Relaxed structures: K2Pd3Te4

Films of K2Pd3Te4 were cut with (001) or (110) faces. Each has the bulk's composition, and bare surfaces. Indices refer to the conventional cell of the ordered crystal (Fmmm). The in-plane lattice was held at the bulk's, and all atoms relaxed.

K2Pd3Te4 (Fmmm), relaxed in PBEsol+SOC (our DFT code):
{"group": "Fmmm", "cell": {"a": 6.502, "b": 11.871, "c": 13.458}, "sites": [["K", "8i", 0, 0, 0.3632], ["Pd", "4a", 0, 0, 0], ["Pd", "8e", 0.25, 0.25, 0], ["Te", "16m", 0, 0.1627, 0.1312]]}

The (001) surface of K2Pd3Te4 (Fmmm), 13.5 Å film, relaxed in r2SCAN (our DFT code):
18
Lattice="6.5966 0 0 -3.2983 6.0006 0 0 0 23.4612" pbc="T T F"
K 0 0 6.427
Te 3.298 1.992 6.487
Te 0 4.009 6.487
Pd 3.298 0 8.226
Pd -1.649 3 8.273
Pd 1.649 3 8.273
Te 3.298 1.919 10.024
Te 0 4.082 10.024
K 0 0 10.233
K 3.298 0 13.229
Te 0 1.919 13.437
Te 3.298 4.082 13.437
Pd 0 0 15.235
Pd -1.649 3 15.188
Pd 1.649 3 15.188
K 3.298 0 17.034
Te 0 1.992 16.974
Te 3.298 4.009 16.974

The (001) surface of K2Pd3Te4 (Fmmm), 13.5 Å film, relaxed in PBEsol+SOC (our DFT code):
18
Lattice="6.5028 0 0 -3.2514 5.9338 0 0 0 23.4612" pbc="T T F"
K 0 0 6.561
Te 3.251 1.972 6.613
Te 0 3.962 6.613
Pd 3.251 0 8.345
Pd -1.626 2.967 8.399
Pd 1.626 2.967 8.399
Te 3.251 1.899 10.146
Te 0 4.035 10.146
K 0 0 10.224
K 3.251 0 13.237
Te 0 1.899 13.316
Te 3.251 4.035 13.316
Pd 0 0 15.116
Pd -1.626 2.967 15.062
Pd 1.626 2.967 15.062
Te 0 1.972 16.849
Te 3.251 3.962 16.849
K 3.251 0 16.9

The (110) surface of K2Pd3Te4 (Fmmm), 11.4 Å film, relaxed in r2SCAN (our DFT code):
36
Lattice="6.8474 0 0 0 13.8854 0 0 0 23.4244" pbc="T T F"
Te 3.771 4.844 6.933
Te 3.771 9.041 6.933
Pd 2.304 6.943 7.438
Pd 5.197 6.943 7.427
Pd 2.002 0 7.846
K 5.503 1.966 7.873
K 5.503 11.919 7.873
Te 0.321 5.245 7.952
Te 0.321 8.64 7.952
Te 1.983 1.938 9.439
Te 1.983 11.947 9.439
Pd 0.297 6.943 9.986
Pd 3.692 0 10.329
Pd 0.299 0 10.382
K 3.753 4.991 10.439
K 3.753 8.895 10.439
Te 5.396 1.705 11.441
Te 5.396 12.181 11.441
Te 0.345 5.238 11.984
Te 0.345 8.647 11.984
K 1.988 1.952 12.985
Pd 5.442 6.943 13.043
K 1.988 11.934 12.985
Pd 2.049 6.943 13.095
Pd 5.443 0 13.439
Te 3.758 5.004 13.986
Te 3.758 8.881 13.986
Te 5.42 1.698 15.472
Te 5.42 12.188 15.472
K 0.238 4.977 15.552
Pd 3.739 6.943 15.578
K 0.238 8.909 15.552
Pd 0.544 0 15.998
Pd 3.437 0 15.987
Te 1.97 2.098 16.492
Te 1.97 11.787 16.492

The (110) surface of K2Pd3Te4 (Fmmm), 11.4 Å film, relaxed in PBEsol (VASP):
36
Lattice="6.7689 0 0 0 13.4577 0 0 0 23.4244" pbc="T T F"
Te 3.606 4.636 7.127
Te 3.606 8.822 7.127
K 5.45 1.853 7.726
Pd 2.172 6.729 7.658
Pd 5.003 6.729 7.669
K 5.45 11.605 7.726
Pd 1.942 0 7.778
Te 0.202 5.041 8.154
Te 0.202 8.417 8.154
Te 1.957 1.958 9.319
Te 1.957 11.5 9.319
Pd 0.31 0 10.248
Pd 3.644 0 10.179
Pd 0.199 6.729 10.166
K 3.706 4.874 10.565
K 3.706 8.584 10.565
Te 5.335 1.693 11.284
Te 5.335 11.765 11.284
Te 0.34 5.036 12.14
Te 0.34 8.422 12.14
K 1.969 1.855 12.859
K 1.969 11.603 12.859
Pd 2.032 6.729 13.246
Pd 5.365 6.729 13.177
Pd 5.476 0 13.259
Te 3.718 4.771 14.105
Te 3.718 8.686 14.105
Te 5.473 1.688 15.271
Te 5.473 11.77 15.271
Pd 3.733 6.729 15.647
K 0.225 4.876 15.698
K 0.225 8.582 15.698
Pd 0.672 0 15.755
Pd 3.504 0 15.767
Te 2.069 2.093 16.297
Te 2.069 11.365 16.297

The (110) surface of K2Pd3Te4 (Fmmm), 11.4 Å film, relaxed in PBEsol+SOC (our DFT code):
36
Lattice="6.7662 0 0 0 13.4619 0 0 0 23.4244" pbc="T T F"
Te 3.585 4.653 7.103
Te 3.585 8.809 7.103
K 5.431 1.865 7.731
Pd 2.142 6.731 7.682
Pd 4.994 6.731 7.706
K 5.431 11.597 7.731
Pd 1.934 0 7.789
Te 0.185 5.036 8.172
Te 0.185 8.426 8.172
Te 1.951 1.965 9.323
Te 1.951 11.497 9.323
Pd 3.636 0 10.178
Pd 0.186 6.731 10.179
Pd 0.307 0 10.25
K 3.7 4.876 10.556
K 3.7 8.586 10.556
Te 5.329 1.697 11.276
Te 5.329 11.765 11.276
Te 0.343 5.034 12.148
Te 0.343 8.428 12.148
K 1.973 1.855 12.869
K 1.973 11.607 12.869
Pd 5.487 0 13.245
Pd 2.036 6.731 13.246
Pd 5.366 6.731 13.174
Te 3.721 4.766 14.101
Te 3.721 8.696 14.101
Te 5.487 1.695 15.252
Te 5.487 11.767 15.252
Pd 3.739 6.731 15.635
Pd 0.679 0 15.718
Pd 3.53 0 15.742
K 0.241 4.866 15.693
K 0.241 8.596 15.693
Te 2.088 2.078 16.321
Te 2.088 11.384 16.321
